Relaxed point defects in ThInPtLi (F-43m)

Each is one defect in a periodic cell, named by the atoms that it adds and removes. Nearby atoms may have rearranged, and its site needn't be the most stable one. Unless it was free, the lattice is the bulk crystal's, which may come from another functional.

Pt in place of one In atom (In11Li12Pt13Th12, charge +1, atomic moments summing to 1 μB), loosely relaxed in r2SCAN:
48
Lattice="0 6.9133 -6.9133 0 -6.9133 -6.9133 -10.3699 0 -3.4566" pbc="T T T"
In -3.473 -0.058 -13.852
Th -10.349 -3.454 -13.813
In -10.361 -0.031 -13.809
Th -6.905 0.014 -13.819
Pt -1.725 -1.809 -12.118
Li -8.676 1.639 -12.116
Li -1.752 1.88 -12.108
Pt -8.555 -1.78 -12.045
Li -5.28 -1.791 -12.018
Pt -5.05 1.555 -11.988
Th -6.896 3.461 -10.613
In -3.461 -3.485 -10.394
Th -10.362 -0.012 -10.37
In -6.932 -0.003 -10.374
Th -3.359 -0.001 -10.361
In -10.359 3.447 -10.372
In -3.438 3.476 -10.373
Th -6.905 -3.456 -10.142
Li -5.286 1.786 -8.764
Pt -8.732 -5.323 -8.726
Pt -5.03 -1.567 -8.732
Pt -8.578 1.77 -8.707
Pt -1.643 1.812 -8.653
Li -8.547 5.114 -8.741
Pt -5.236 5.148 -8.73
Li -1.676 5.092 -8.675
Li -5.159 -5.317 -8.641
Pt -1.806 -5.111 -8.6
Li -1.802 -1.858 -8.552
Li -8.695 -1.655 -8.623
Th -0.053 -6.889 -6.907
Th -10.236 -3.451 -6.919
Pt -6.894 -3.464 -6.89
Th -3.63 -3.467 -6.887
In -0.04 -3.445 -6.93
Th -6.911 -0.025 -6.927
In -3.44 0.047 -6.891
In -6.921 3.453 -6.939
Th -3.489 3.452 -6.928
Pt -1.704 -1.788 -5.188
Li -5.166 -1.574 -5.178
Li -1.716 1.791 -5.233
Pt -8.762 -1.564 -5.104
Pt -5.242 1.746 -5.141
Li -8.524 1.815 -5.121
In -6.91 0.01 -3.468
Th -3.426 -0.001 -3.452
In -0.018 0.046 -3.485

Pt in place of one In atom (In11Li12Pt13Th12, charge -1), relaxed in r2SCAN:
48
Lattice="0 6.9133 -6.9133 0 -6.9133 -6.9133 -10.3699 0 -3.4566" pbc="T T T"
Th -10.358 -3.46 -13.81
In -3.482 -0.07 -13.844
Th -6.918 0.002 -13.823
Th -0.062 -0.01 -13.822
Li -8.675 1.637 -12.169
Pt -1.727 -1.805 -12.092
Li -1.755 1.822 -12.118
Pt -8.574 -1.792 -12.036
Li -5.283 -1.819 -12.034
Pt -5.046 1.551 -12.018
Th -6.911 3.454 -10.656
In -3.479 -3.477 -10.366
In -0.004 -0.057 -10.353
Th -10.351 -0.024 -10.361
In -6.915 -0.009 -10.37
In -3.44 3.455 -10.383
Th -3.384 -0.016 -10.349
Th -6.915 -3.461 -10.124
Li -5.289 1.823 -8.781
Li -8.561 5.08 -8.76
Pt -8.736 -5.332 -8.71
Pt -5.074 -1.592 -8.668
Pt -8.594 1.784 -8.705
Pt -5.232 5.126 -8.714
Li -1.691 5.105 -8.722
Li -5.208 -5.278 -8.606
Pt -1.791 -5.15 -8.619
Li -1.805 -1.837 -8.576
Pt -1.655 1.774 -8.623
Li -8.625 -1.674 -8.549
Th -10.241 -3.466 -6.918
Th -3.605 -3.485 -6.896
In -0.048 -3.463 -6.911
Th -6.914 0.017 -6.926
In -3.445 0.041 -6.891
Th -3.476 3.444 -6.924
In -0.005 3.448 -6.92
In -6.924 3.455 -6.929
Pt -6.924 -3.494 -6.846
Li -5.217 -1.632 -5.286
Pt -1.72 -1.781 -5.176
Li -1.724 1.771 -5.226
Pt -8.752 -1.567 -5.142
Li -8.555 1.818 -5.095
Pt -5.236 1.765 -5.131
In -6.932 -0.008 -3.467
Th -3.464 -0.007 -3.459
In -0.028 0.041 -3.475

In in place of one Th atom (In13Li12Pt12Th11, charge +1), relaxed in r2SCAN:
48
Lattice="0 6.9133 -6.9133 0 -6.9133 -6.9133 -10.3699 0 -3.4566" pbc="T T T"
In -3.518 0.021 -13.852
Th -10.325 -3.454 -13.801
Th -6.95 0.015 -13.841
In -0.086 0.011 -13.723
Li -1.546 1.568 -12.26
Pt -8.604 -1.707 -12.074
Li -5.247 -1.728 -12.149
Pt -1.679 -1.709 -12.094
Li -8.646 1.684 -12.093
Pt -5.218 1.753 -12.103
Th -6.92 -3.477 -10.393
In -3.442 -3.457 -10.381
In -6.92 -0.007 -10.371
Th -3.464 -0.018 -10.379
In -3.476 3.449 -10.376
Th -6.942 3.5 -10.363
Th -0.026 3.454 -10.35
In -0.019 0.001 -10.334
Li -8.875 5.428 -8.866
Pt -8.721 -5.238 -8.699
Li -5.176 -5.182 -8.698
Li -8.662 -1.741 -8.677
Li -1.72 -1.708 -8.654
Li -5.212 1.732 -8.687
Pt -1.634 -5.257 -8.583
Pt -5.201 -1.744 -8.627
Pt -8.62 1.732 -8.647
Pt -1.758 1.718 -8.65
Pt -5.205 5.18 -8.63
Li -1.518 5.406 -8.408
In -6.946 -3.463 -6.954
Th -3.432 -3.478 -6.914
In -0.02 -3.439 -6.934
Th -6.932 0.042 -6.884
In -3.493 -0.002 -6.924
Th -0.012 0.014 -6.905
In -0.012 3.448 -6.932
In -6.945 3.467 -6.913
Th -3.462 3.457 -6.925
Li -5.18 -1.754 -5.224
Pt -1.699 -1.746 -5.208
Pt -5.117 1.726 -5.157
Li -1.763 1.753 -5.17
Pt -8.78 -1.625 -5.077
Li -8.926 1.47 -4.902
In -6.877 -0.014 -3.484
In -0.007 -0.001 -3.532
Th -3.426 -0.056 -3.441

In in place of one Th atom (In13Li12Pt12Th11, charge -1, atomic moments summing to 1.1 μB), relaxed in r2SCAN:
48
Lattice="0 6.9133 -6.9133 0 -6.9133 -6.9133 -10.3699 0 -3.4566" pbc="T T T"
Th -6.944 0.001 -13.835
In -3.507 0.012 -13.834
In -0.091 -0.004 -13.778
Li -1.522 1.526 -12.29
Pt -8.605 -1.699 -12.071
Li -5.21 -1.723 -12.128
Li -8.646 1.746 -12.113
Pt -5.225 1.746 -12.092
Pt -1.722 -1.748 -12.037
Th -6.923 -3.481 -10.402
In -3.442 -3.466 -10.366
In -6.917 -0.004 -10.371
Th -3.461 0.001 -10.369
In -3.48 3.454 -10.374
Th -0.05 3.461 -10.362
In -0.017 0.004 -10.343
Th -6.932 3.494 -10.345
Li -8.917 5.462 -8.887
Li -5.186 -5.18 -8.675
Li -1.725 -1.755 -8.682
Li -8.652 -1.749 -8.672
Pt -8.61 1.721 -8.679
Li -5.212 1.732 -8.678
Pt -8.658 -5.169 -8.633
Pt -1.709 -5.181 -8.633
Pt -5.199 -1.74 -8.631
Pt -1.749 1.715 -8.635
Pt -5.188 5.179 -8.614
Li -1.512 5.42 -8.422
Th -3.451 -3.47 -6.905
In -0.017 -3.455 -6.924
In -6.958 -3.445 -6.932
Th -6.936 0.046 -6.883
In -3.486 -0.006 -6.924
Th -0.009 0.004 -6.917
Th -10.303 3.445 -6.895
In -6.933 3.459 -6.904
Th -3.45 3.461 -6.92
In -0.02 3.458 -6.921
Pt -8.687 -1.727 -5.155
Li -5.212 -1.743 -5.221
Pt -1.727 -1.734 -5.226
Pt -5.109 1.729 -5.165
Li -1.746 1.756 -5.177
Li -8.959 1.43 -4.894
In -6.902 0 -3.468
In -0.01 -0.002 -3.511
Th -3.433 -0.043 -3.443

In in place of one Th atom (In13Li12Pt12Th11, charge -3), loosely relaxed in r2SCAN:
48
Lattice="0 6.9133 -6.9133 0 -6.9133 -6.9133 -10.3699 0 -3.4566" pbc="T T T"
Th -6.953 -0.037 -13.89
In -3.557 0.021 -13.811
In -0.742 0.648 -13.119
Li -5.204 -1.75 -12.166
Pt -8.545 -1.762 -12.101
Li -8.573 1.746 -12.125
Pt -5.225 1.761 -12.063
Pt -1.664 -1.933 -12.03
Li -2.151 2.203 -11.717
Th -6.906 -3.543 -10.464
In -3.436 -3.495 -10.405
In -6.889 -0.027 -10.406
Th -3.415 -0.041 -10.431
In -10.349 3.375 -10.401
Th -0.013 3.451 -10.372
In -0.003 -0.013 -10.318
Th -6.947 3.503 -10.332
In -3.603 3.529 -10.288
Li -9.26 5.793 -9.462
Pt -1.691 -5.131 -8.782
Li -1.69 -1.881 -8.8
Li -5.184 -5.232 -8.749
Li -8.544 -1.801 -8.7
Pt -5.181 -1.77 -8.691
Pt -8.573 1.64 -8.727
Li -5.181 1.641 -8.712
Pt -1.755 1.7 -8.67
Pt -8.532 -5.137 -8.646
Pt -5.161 5.197 -8.61
Li -0.884 5.789 -8.063
In -6.906 -3.489 -6.954
Th -3.443 -3.517 -6.976
In -10.336 -0.049 -7.025
In -6.832 3.417 -6.954
In -0.014 -3.442 -6.929
Th 0 -0.062 -6.944
Th -6.915 0.01 -6.894
In -3.448 -0.04 -6.947
Th -10.179 3.381 -6.943
Th -3.378 3.463 -6.95
Pt -8.56 -1.839 -5.277
Li -5.192 -1.775 -5.266
Pt -1.779 -1.811 -5.219
Pt -5.06 1.71 -5.201
Li -1.72 1.781 -5.172
Li -9.302 0.847 -4.581
In -6.85 -0.027 -3.512
Th -3.369 -0.062 -3.449

In in place of one Th atom (In13Li12Pt12Th11, charge -2, atomic moments summing to 0.6 μB), loosely relaxed in r2SCAN:
48
Lattice="0 6.9133 -6.9133 0 -6.9133 -6.9133 -10.3699 0 -3.4566" pbc="T T T"
Th -6.956 -0.035 -13.89
In -10.365 -0.025 -13.764
In -3.572 -0.002 -13.824
In -0.776 0.693 -13.095
Li -5.213 -1.765 -12.163
Pt -1.651 -1.872 -12.062
Pt -8.542 -1.76 -12.1
Li -8.574 1.741 -12.135
Pt -5.194 1.756 -12.083
Li -2.166 2.214 -11.695
Th -6.904 -3.547 -10.456
In -3.416 -3.494 -10.406
Th -3.425 -0.058 -10.419
In -6.891 -0.027 -10.405
In -10.35 3.375 -10.404
Th -0.007 3.455 -10.368
Th -6.944 3.485 -10.343
In -3.605 3.536 -10.28
Li -9.246 5.781 -9.438
Pt -1.659 -5.169 -8.754
Li -1.691 -1.86 -8.79
Pt -8.582 -5.183 -8.673
Li -5.173 -5.227 -8.741
Li -8.549 -1.785 -8.692
Pt -5.181 -1.779 -8.688
Pt -8.581 1.64 -8.71
Li -5.176 1.655 -8.705
Pt -1.755 1.696 -8.689
Pt -5.174 5.191 -8.618
Li -0.914 5.768 -8.074
In -6.911 -3.498 -6.964
Th -3.443 -3.503 -6.984
In -10.337 -0.05 -7.012
In -0.002 -3.418 -6.941
Th -0.003 -0.05 -6.946
Th -6.902 0.003 -6.899
In -3.448 -0.04 -6.947
Th -10.201 3.393 -6.946
In -6.843 3.415 -6.95
Th -3.371 3.461 -6.946
Pt -8.56 -1.834 -5.287
Li -5.193 -1.784 -5.268
Pt -1.765 -1.805 -5.218
Pt -5.053 1.705 -5.198
Li -1.718 1.758 -5.171
Li -9.275 0.879 -4.595
Th -3.366 -0.062 -3.45
In -6.847 -0.033 -3.513

In in place of one Pt atom (In24Li23Pt22Th23, charge +3), relaxed in r2SCAN:
92
Lattice="-6.9133 10.3699 -3.4566 -10.3699 -6.9133 3.4566 6.9133 3.4566 10.3699" pbc="T T T"
Pt -8.658 8.641 -1.727
Li -5.191 8.607 -1.736
In -13.783 3.417 -0.046
Th -10.359 3.453 -0.01
In -6.912 3.451 -0.004
Th -3.473 3.464 -0.007
In -10.355 6.906 -0.002
Th -6.918 6.896 -0.005
In -3.452 6.899 -0.008
Li -5.104 -1.639 1.625
Li -12.127 -1.712 1.687
Pt -8.649 -1.714 1.717
Pt -12.097 1.733 1.715
Li -8.637 1.739 1.713
Pt -5.183 1.728 1.723
Li -1.765 1.731 1.725
Li -12.066 5.172 1.724
Pt -8.651 5.185 1.728
Li -5.195 5.179 1.727
Pt -1.74 5.2 1.722
Li -8.658 8.613 1.746
Pt -5.2 8.639 1.723
In -10.409 -3.418 3.417
Th -6.826 -3.365 3.365
Th -10.376 0.012 3.435
Th -3.465 6.919 3.436
In -6.909 0.019 3.451
Th -3.471 0 3.461
In -0.041 -0.046 3.491
Th -13.741 3.373 3.539
In -10.349 3.455 3.457
Th -6.914 3.457 3.453
In -3.478 3.458 3.453
Th -0.093 3.544 3.54
Th -10.361 6.911 3.461
In -6.915 6.908 3.456
In 0.012 6.918 3.473
In -3.462 10.349 3.462
Li -1.816 12.001 5.093
In -8.643 -5.185 5.18
Li -8.646 -1.689 5.182
Pt -5.179 -1.717 5.191
Pt -8.654 1.723 5.177
Li -5.185 1.73 5.181
Pt -1.735 1.722 5.18
Li 1.73 1.727 5.218
Pt -12.098 5.19 5.2
Li -8.631 5.182 5.174
Pt -5.175 5.191 5.174
Pt 1.734 5.193 5.184
Li -5.185 8.631 5.176
Pt -1.734 8.646 5.174
Li -11.979 1.65 5.261
Li -1.852 5.271 5.256
Th -0.092 13.74 6.82
Th -6.91 0.016 6.909
In -3.451 -0.005 6.921
Th -0.002 -0.001 6.919
Th -3.451 3.442 6.903
Th -10.355 3.467 6.91
In -6.902 3.453 6.9
In -0.004 3.458 6.93
Th 3.456 3.471 6.923
In -10.366 6.916 6.899
Th -6.91 6.906 6.895
In -3.466 6.918 6.917
Th 0.004 6.909 6.904
In -0.003 10.346 6.903
Th -3.46 10.36 6.917
In -6.868 -3.421 6.954
Pt -1.729 -1.723 8.649
Li -8.635 1.724 8.635
Pt -5.191 1.734 8.639
Li -1.724 1.727 8.634
Pt 1.732 1.73 8.638
Pt -8.641 5.19 8.631
Li -5.153 5.157 8.6
Pt -1.733 5.188 8.627
Li 1.718 5.194 8.637
Pt -5.184 8.639 8.632
Li -1.719 8.621 8.627
Pt 1.721 8.65 8.63
Li -5.163 -1.696 8.657
In 0.008 0.002 10.35
In -6.914 0.008 10.366
Th -3.457 0.012 10.36
Th -6.917 3.457 10.354
In -3.456 3.457 10.353
Th -0.012 3.461 10.363
In 3.45 3.464 10.352
Pt -5.198 -1.713 12.09
Li -1.721 -1.73 12.052

Th in place of one Li atom (In23Li22Pt23Th24, charge +3), loosely relaxed in r2SCAN:
92
Lattice="-6.9133 10.3699 -3.4566 -10.3699 -6.9133 3.4566 6.9133 3.4566 10.3699" pbc="T T T"
Pt -8.65 8.647 -1.723
Li -5.19 8.641 -1.731
Th -0.019 0.013 0.023
Th -3.454 3.449 0.028
In -13.829 3.457 0.005
Th -10.367 3.458 -0.006
In -6.912 3.453 0.006
In -10.383 6.924 -0.012
Th -6.914 6.917 -0.005
In -3.463 6.912 0.004
Pt -8.647 -1.714 1.745
Li -5.182 -1.72 1.689
Pt -12.099 1.742 1.734
Li -8.653 1.729 1.727
Pt -5.192 1.725 1.736
Li -12.109 5.143 1.695
Pt -8.648 5.19 1.722
Li -5.193 5.196 1.723
Pt -1.735 5.189 1.728
Pt -5.196 8.648 1.732
Li -8.618 8.65 1.689
Li -12.112 -1.706 1.766
Li -1.733 1.734 1.77
Th -3.473 -0.009 3.444
Th -6.915 3.461 3.445
Th -10.311 6.853 3.397
In -3.449 10.351 3.449
In -10.382 -3.466 3.48
Th -6.898 -3.439 3.453
Th -10.379 0.012 3.46
In -6.903 -0.005 3.451
In -0.004 -0.002 3.465
Th -13.826 3.438 3.47
In -10.382 3.45 3.463
In -3.466 3.46 3.466
Th -0.023 3.476 3.478
In -6.903 6.921 3.469
Th -3.466 6.91 3.457
In -0.023 6.902 3.473
Li -5.181 1.759 5.149
Pt -8.658 -5.186 5.185
Li -8.68 -1.735 5.15
Pt -5.19 -1.719 5.246
Li -12.11 1.69 5.182
Pt -8.653 1.737 5.183
Pt -1.727 1.743 5.179
Li 1.692 1.692 5.17
Li -8.609 5.147 5.199
Pt -12.109 5.234 5.188
Pt -5.192 5.189 5.18
Li -1.777 5.185 5.188
Pt 1.768 5.19 5.195
Li -5.147 8.642 5.18
Pt -1.739 8.651 5.189
Li -1.721 12.065 5.22
In -6.996 -3.539 6.838
In -3.381 0.083 6.831
Th 0.006 -0.016 6.931
Th -6.987 0.07 6.856
Th -10.397 3.448 6.899
In -6.905 3.477 6.928
Th -3.481 3.479 6.929
In -0.021 3.464 6.911
Th -6.9 6.933 6.903
In -3.46 6.919 6.918
Th -0.03 6.908 6.903
Th -3.457 10.366 6.921
In -0.002 10.37 6.921
Th 3.387 3.391 6.985
In -10.292 6.831 7.004
Pt -1.787 -1.719 8.645
Li -1.7 1.765 8.625
Li -5.195 5.222 8.646
Pt -1.735 5.189 8.646
Pt -5.196 8.645 8.65
Li -1.729 8.64 8.647
Th -5.19 -1.72 8.658
Pt -5.193 1.689 8.65
Pt 1.714 1.731 8.655
Li -8.685 1.77 8.656
Pt -8.642 5.179 8.655
Li 1.691 5.202 8.667
Pt 1.713 8.658 8.655
In 0.012 -0.011 10.368
Th -3.394 0.069 10.44
Th -6.905 3.477 10.37
In -3.47 3.472 10.37
Th -0.005 3.468 10.379
In 3.466 3.469 10.386
In -7.003 0.086 10.464
Pt -5.19 -1.716 12.056
Li -1.698 -1.74 12.14

One Li vacancy (In23Li22Pt23Th23, charge -1), relaxed in r2SCAN:
91
Lattice="-6.9133 10.3699 -3.4566 -10.3699 -6.9133 3.4566 6.9133 3.4566 10.3699" pbc="T T T"
Th -6.914 10.368 -3.456
Pt -8.647 8.643 -1.728
Li -5.197 8.633 -1.729
In -13.823 3.459 0.002
Th -10.373 3.462 0.008
In -6.923 3.462 0.011
Th -3.466 3.465 0.007
In -10.373 6.913 0.015
Th -6.929 6.916 0.009
In -3.454 6.911 0.003
Pt -8.686 -1.758 1.684
Li -12.064 -1.746 1.712
Li -5.187 -1.726 1.73
Pt -12.098 1.733 1.735
Li -8.646 1.721 1.719
Pt -5.207 1.738 1.729
Li -1.728 1.73 1.707
Li -12.07 5.203 1.741
Li -5.198 5.192 1.733
Pt -1.735 5.199 1.728
Li -8.663 8.621 1.743
Pt -5.194 8.641 1.727
Pt -8.689 5.227 1.772
In -10.367 -3.454 3.443
Th -6.924 -3.459 3.441
Th -3.456 0.009 3.442
Th -0.006 3.457 3.445
Th -10.364 0 3.457
In -6.921 -0.008 3.459
In 0.001 0 3.461
Th -13.832 3.451 3.452
In -10.36 3.459 3.469
Th -6.926 3.459 3.461
In -3.461 3.458 3.458
In -6.925 6.918 3.46
Th -3.459 6.921 3.456
Th -10.453 6.999 3.538
In -3.451 10.381 3.458
Pt -5.193 -1.723 5.144
Pt -8.647 -5.18 5.182
Li -8.626 -1.7 5.194
Li -12.099 1.73 5.179
Pt -8.603 1.689 5.219
Li -5.222 1.71 5.192
Pt -1.733 1.736 5.177
Li 1.744 1.751 5.203
Pt -12.1 5.153 5.187
Li -8.658 5.204 5.153
Pt -5.188 5.191 5.176
Li -1.715 5.188 5.171
Pt 1.689 5.191 5.185
Li -5.193 8.641 5.177
Pt -1.742 8.65 5.191
Li -1.76 12.11 5.157
Th 3.537 3.54 6.829
In -6.935 -3.484 6.885
In -10.355 0 6.914
In -3.429 0.026 6.885
Th 0.012 0.015 6.908
Th -10.359 3.444 6.916
In -6.908 3.443 6.911
Th -3.451 3.467 6.906
In 0.013 3.459 6.915
In -10.342 6.886 6.938
Th -6.906 6.908 6.918
In -3.455 6.914 6.917
Th -0.009 6.923 6.919
Th -3.464 10.381 6.91
In -0.003 10.369 6.912
Th -6.833 -0.08 6.996
Pt -1.695 -1.719 8.642
Li -8.62 1.708 8.61
Pt -5.19 1.77 8.644
Pt 1.761 1.776 8.606
Pt -8.646 5.188 8.647
Li -5.183 5.17 8.644
Pt -1.735 5.197 8.65
Li 1.735 5.153 8.622
Pt -5.185 8.645 8.637
Li -1.744 8.652 8.637
Li -1.746 1.716 8.662
Pt 1.714 8.652 8.654
Th -3.539 -0.076 10.284
In -6.939 0.027 10.399
In -0.002 0.007 10.36
In -3.455 3.444 10.372
Th -6.918 3.463 10.379
Th -0.003 3.453 10.366
In 3.456 3.459 10.353
Pt -5.192 -1.716 12.129
Li -1.751 -1.699 12.068
